Relaxed structures: P21/c XeF3(11-1) on I4/mmm Ba2SnO4(001)

1 cell of XeF3(11-1) on 4 of Ba2SnO4(001), with [101] along [010]; the film is strained by −2.2% and −3.8% in the plane and +2.3% along its normal. The learned potential PET-MAD placed the film on the substrate, for up to three pairs of terminations. DFT then relaxed up to 6 Å on each side of the interface, with the rest of the substrate held and the rest of the film rigid, and the same atoms of each slab alone.

The interface (24 Ba, 60 F, 48 O, 12 Sn and 20 Xe atoms), relaxed in r2SCAN+rVV10:
164
Lattice="-8.2876 0 0 -4.1438 -8.2876 0 0 0 51.2" pbc="T T F"
O -8.292 -8.284 6.525
O -4.148 -8.284 6.525
O -8.292 -4.14 6.525
O -4.148 -4.14 6.525
Ba -10.359 -6.215 6.622
Ba -6.215 -6.215 6.622
Ba -6.215 -2.072 6.622
Ba -2.071 -2.072 6.622
Sn -8.291 -8.287 8.564
Sn -4.148 -8.287 8.564
O -8.29 -6.214 8.567
O -4.146 -6.214 8.567
Sn -8.291 -4.143 8.564
O -6.219 -4.143 8.566
Sn -4.147 -4.143 8.564
O -2.075 -4.143 8.566
O -8.29 -2.07 8.567
O -4.146 -2.07 8.567
O -6.219 0.001 8.566
O -2.075 0.001 8.566
Ba -10.364 -6.216 10.509
Ba -6.22 -6.216 10.509
Ba -6.22 -2.072 10.509
Ba -2.076 -2.072 10.509
O -8.288 -8.283 10.633
O -4.145 -8.283 10.633
O -8.288 -4.139 10.633
O -4.145 -4.139 10.633
O -10.36 -6.216 13.129
O -6.216 -6.216 13.129
O -6.216 -2.072 13.129
O -2.072 -2.072 13.129
Ba -8.288 -4.144 13.254
Ba -4.144 -4.144 13.254
Ba -4.144 0 13.254
Ba 0 0 13.254
Sn -10.36 -6.216 15.2
O -8.288 -6.216 15.2
Sn -6.216 -6.216 15.2
O -4.144 -6.216 15.2
O -6.216 -4.144 15.2
O -2.072 -4.144 15.2
O -8.288 -2.072 15.2
Sn -6.216 -2.072 15.2
O -4.144 -2.072 15.2
Sn -2.072 -2.072 15.2
O -6.216 0 15.2
O -2.072 0 15.2
Ba -8.288 -4.144 17.146
Ba -4.144 -4.144 17.146
Ba -4.144 0 17.146
Ba 0 0 17.146
O -10.36 -6.216 17.271
O -6.216 -6.216 17.271
O -6.216 -2.072 17.271
O -2.072 -2.072 17.271
O -4.094 -4.215 19.75
O -8.367 -4.204 19.777
O -8.296 -0.026 19.764
O -4.149 -0.011 19.761
Ba -10.365 -6.255 19.933
Ba -6.235 -6.264 19.913
Ba -6.231 -2.083 19.908
Ba -2.077 -2.116 19.938
O -6.241 -4.181 21.675
O -4.165 -2.126 21.737
O -4.166 -6.252 21.834
Sn -8.315 -4.178 21.844
Sn -4.167 -4.19 21.806
O -8.287 -2.107 21.771
O -6.219 -0.066 21.795
Sn -4.133 -0.062 21.829
O -2.078 -0.008 21.78
Sn -0.022 -0.043 21.836
O -8.284 -6.256 21.879
O -10.39 -4.224 21.945
O -12.419 -8.28 23.843
O -8.135 -4.067 23.839
O -4.508 -4.079 23.793
O -4.1 -0.109 23.837
Ba -10.283 -6.388 23.93
Ba -6.238 -6.293 24.009
Ba -6.289 -2.066 23.965
Ba -2.188 -2.388 24.247
F -2.584 -4.793 25.594
F -8.394 -5.939 25.986
F -5.902 0 26.035
F -8.337 -1.164 26.485
F -5.949 -2.652 26.593
F -2.592 -2.247 26.571
F -5.761 -6.859 26.715
Xe -8.649 -4.366 27.32
Xe -4.713 -4.017 27.534
Xe -7.167 -0.021 27.591
Xe -7.098 -8.113 27.714
F -3.598 -5.384 28.43
F -10.049 -7.193 28.572
F -4.254 -1.035 28.597
F -8.637 -2.911 28.673
F -4.233 -8.232 29.115
F -6.016 -5.946 29.945
F -6.377 -1.928 30.059
F -8.45 -7.077 30.739
F -3.912 -3.071 30.664
F -9.87 -4.741 30.759
F -2.343 -0.539 30.829
Xe -5.076 -1.752 31.531
Xe -7.134 -5.877 31.563
Xe -3.022 -5.882 31.57
Xe -0.916 -1.757 31.559
F -7.755 -2.95 32.288
F -4.465 -7.052 32.372
F -5.79 -4.676 32.378
F -6.183 -0.402 32.45
F -3.787 -1.581 33.009
F -8.268 -5.745 33.173
F -1.894 -3.709 33.859
F -6.463 -7.856 33.978
F -8.15 -0.799 34.535
F -4.388 -4.781 34.646
F -10.705 -6.522 34.739
F -5.768 -2.417 34.659
Xe -5.128 -7.734 35.424
Xe -9.255 -7.738 35.452
Xe -7.218 -3.576 35.464
Xe -3.042 -3.571 35.456
F -3.663 -0.644 36.181
F -6.235 -6.383 36.344
F -8.661 -4.746 36.266
F -1.698 -2.369 36.271
F -3.84 -7.562 36.903
F -4.176 -3.439 37.066
F -6.09 -1.403 37.753
F -10.659 -5.55 37.871
F -8.202 -6.78 38.428
F -8.584 -2.475 38.539
F -6.613 -4.216 38.632
F -1.676 -0.111 38.552
Xe -9.324 -5.427 39.317
Xe -5.164 -5.432 39.346
Xe -7.238 -1.265 39.349
Xe -3.127 -1.27 39.357
F -3.724 -6.646 40.08
F -2.151 -4.082 40.226
F -4.543 -2.448 40.19
F -5.913 -0.052 40.184
F -8.04 -5.3 40.821
F -8.403 -1.163 40.94
F -6.238 -7.363 41.76
F -6.592 -3.129 41.821
F -10.09 -6.202 42.433
F -4.206 -4.505 42.358
F -4.528 -0.274 42.516
F -2.624 -2.01 42.678
Xe -11.525 -7.368 43.254
Xe -9.456 -3.243 43.34
Xe -5.322 -3.209 43.34
Xe -7.365 -7.354 43.386
F -7.995 -4.469 44.011
F -0.504 -0.263 44.088
F -6.035 -6.154 44.247
F -6.44 -1.932 44.338
F -4.078 -3.288 44.87
F -8.514 -7.398 44.986

The strained slab of P21/c XeF3(11-1) alone (60 F and 20 Xe atoms), relaxed in r2SCAN+rVV10:
80
Lattice="-8.2876 0 0 -4.1438 -8.2876 0 0 0 33.6" pbc="T T F"
F -6.161 -0.105 7.33
F -2.347 -4.164 7.409
F -8.276 -5.481 7.924
F -8.668 -1.22 7.962
F -6.678 -2.942 8.237
F -5.906 -7.136 8.257
Xe -9.39 -4.214 8.919
Xe -5.244 -4.17 8.912
Xe -7.354 -0.068 8.873
Xe -3.18 -0.04 9.033
F -3.805 -5.393 9.598
F -10.195 -7.199 9.784
F -4.611 -1.233 9.795
F -2.208 -2.92 9.892
F -8.104 -4.261 10.412
F -0.222 -0.003 10.467
F -6.256 -6.216 11.321
F -6.652 -2.101 11.399
F -4.203 -3.294 11.991
F -8.723 -7.29 12.058
F -10.152 -4.946 12.108
F -2.619 -0.774 12.154
Xe -7.408 -6.097 12.904
Xe -3.297 -6.103 12.912
Xe -5.35 -1.972 12.872
Xe -1.19 -1.977 12.9
F -8.029 -3.171 13.629
F -4.739 -7.272 13.713
F -6.064 -4.896 13.719
F -6.457 -0.622 13.791
F -4.062 -1.801 14.35
F -8.542 -5.966 14.514
F -2.168 -3.929 15.2
F -6.738 -8.076 15.319
F -8.424 -1.019 15.876
F -4.662 -5.001 15.987
F -6.042 -2.638 16
F -10.979 -6.743 16.08
Xe -9.53 -7.958 16.794
Xe -5.402 -7.954 16.765
Xe -7.492 -3.797 16.805
Xe -3.316 -3.791 16.797
F -3.938 -0.864 17.523
F -8.935 -4.966 17.607
F -1.972 -2.59 17.612
F -6.509 -6.604 17.685
F -4.114 -7.782 18.244
F -4.45 -3.659 18.407
F -6.364 -1.623 19.094
F -10.933 -5.77 19.213
F -8.476 -7.001 19.769
F -8.858 -2.695 19.88
F -1.95 -0.331 19.893
F -6.888 -4.436 19.973
Xe -5.438 -5.652 20.687
Xe -9.598 -5.648 20.659
Xe -7.512 -1.485 20.691
Xe -3.401 -1.491 20.698
F -3.998 -6.867 21.421
F -4.818 -2.668 21.532
F -6.187 -0.273 21.525
F -2.425 -4.302 21.567
F -8.314 -5.521 22.162
F -8.677 -1.383 22.282
F -6.512 -7.583 23.102
F -6.866 -3.35 23.162
F -4.48 -4.725 23.699
F -10.364 -6.422 23.774
F -4.802 -0.495 23.857
F -2.898 -2.23 24.019
Xe -11.8 -7.588 24.595
Xe -7.639 -7.574 24.727
Xe -9.73 -3.463 24.681
Xe -5.597 -3.429 24.681
F -8.269 -4.689 25.352
F -0.778 -0.484 25.43
F -6.309 -6.374 25.588
F -6.714 -2.153 25.679
F -4.352 -3.508 26.211
F -8.788 -7.618 26.327
